Relaxed crystal structures

Sr2CuSF3 (P4/nmm), relaxed in r2SCAN:
{"group": "P4/nmm", "origin": 2, "cell": {"a": 4.008, "c": 14.39}, "sites": [["Cu", "2a", 0.75, 0.25, 0], ["S", "2c", 0.25, 0.25, 0.0942], ["Sr", "2c", 0.25, 0.25, 0.8045], ["Sr", "2c", 0.25, 0.25, 0.3977], ["F", "4f", 0.75, 0.25, 0.2962], ["F", "2b", 0.75, 0.25, 0.5]]}

BaSrCuSF3 (P4/nmm), relaxed in r2SCAN:
{"group": "P4/nmm", "origin": 2, "cell": {"a": 4.095, "c": 14.842}, "sites": [["Cu", "2a", 0.75, 0.25, 0], ["S", "2c", 0.25, 0.25, 0.0874], ["Ba", "2c", 0.25, 0.25, 0.8042], ["Sr", "2c", 0.25, 0.25, 0.4025], ["F", "4f", 0.75, 0.25, 0.3053], ["F", "2b", 0.75, 0.25, 0.5]]}

Cs4SrHgF8 (P4/mbm), relaxed in r2SCAN:
{"group": "P4/mbm", "cell": {"a": 6.605, "c": 14.85}, "sites": [["Hg", "2d", 0, 0.5, 0], ["Sr", "2b", 0, 0, 0.5], ["Cs", "4e", 0, 0, 0.1392], ["Cs", "4f", 0, 0.5, 0.3448], ["F", "4g", 0.25, 0.75, 0], ["F", "4h", 0.2118, 0.7118, 0.5], ["F", "4f", 0, 0.5, 0.1503], ["F", "4e", 0, 0, 0.3375]]}

SrCaCuSF3 (P4/nmm), relaxed in r2SCAN:
{"group": "P4/nmm", "origin": 2, "cell": {"a": 3.919, "c": 14.106}, "sites": [["Cu", "2a", 0.75, 0.25, 0], ["S", "2c", 0.25, 0.25, 0.0993], ["Ca", "2c", 0.25, 0.25, 0.8046], ["Sr", "2c", 0.25, 0.25, 0.3937], ["F", "4f", 0.75, 0.25, 0.2885], ["F", "2b", 0.75, 0.25, 0.5]]}

Sr2AgSF3 (P4/nmm), relaxed in r2SCAN:
{"group": "P4/nmm", "origin": 2, "cell": {"a": 4.077, "c": 14.908}, "sites": [["Ag", "2a", 0.75, 0.25, 0], ["S", "2c", 0.25, 0.25, 0.1179], ["Sr", "2c", 0.25, 0.25, 0.7897], ["Sr", "2c", 0.25, 0.25, 0.4024], ["F", "4f", 0.75, 0.25, 0.3059], ["F", "2b", 0.75, 0.25, 0.5]]}

Sr2CuSIF2 (P4/nmm), relaxed in r2SCAN:
{"group": "P4/nmm", "origin": 2, "cell": {"a": 4.069, "c": 18.115}, "sites": [["Cu", "2a", 0.75, 0.25, 0], ["S", "2c", 0.25, 0.25, 0.0731], ["Sr", "2c", 0.25, 0.25, 0.8471], ["Sr", "2c", 0.25, 0.25, 0.3086], ["F", "4f", 0.75, 0.25, 0.2307], ["I", "2c", 0.25, 0.25, 0.5957]]}

LiSr4CuSe2F6 (P-4m2), relaxed in r2SCAN:
{"group": "P-4m2", "cell": {"a": 4.084, "c": 14.668}, "sites": [["Cu", "1a", 0, 0, 0], ["Li", "1b", 0.5, 0.5, 0], ["Se", "2g", 0, 0.5, 0.1005], ["Sr", "2g", 0, 0.5, 0.7939], ["Sr", "2g", 0, 0.5, 0.401], ["F", "2e", 0, 0, 0.3026], ["F", "2f", 0.5, 0.5, 0.3034], ["F", "1c", 0.5, 0.5, 0.5], ["F", "1d", 0, 0, 0.5]]}
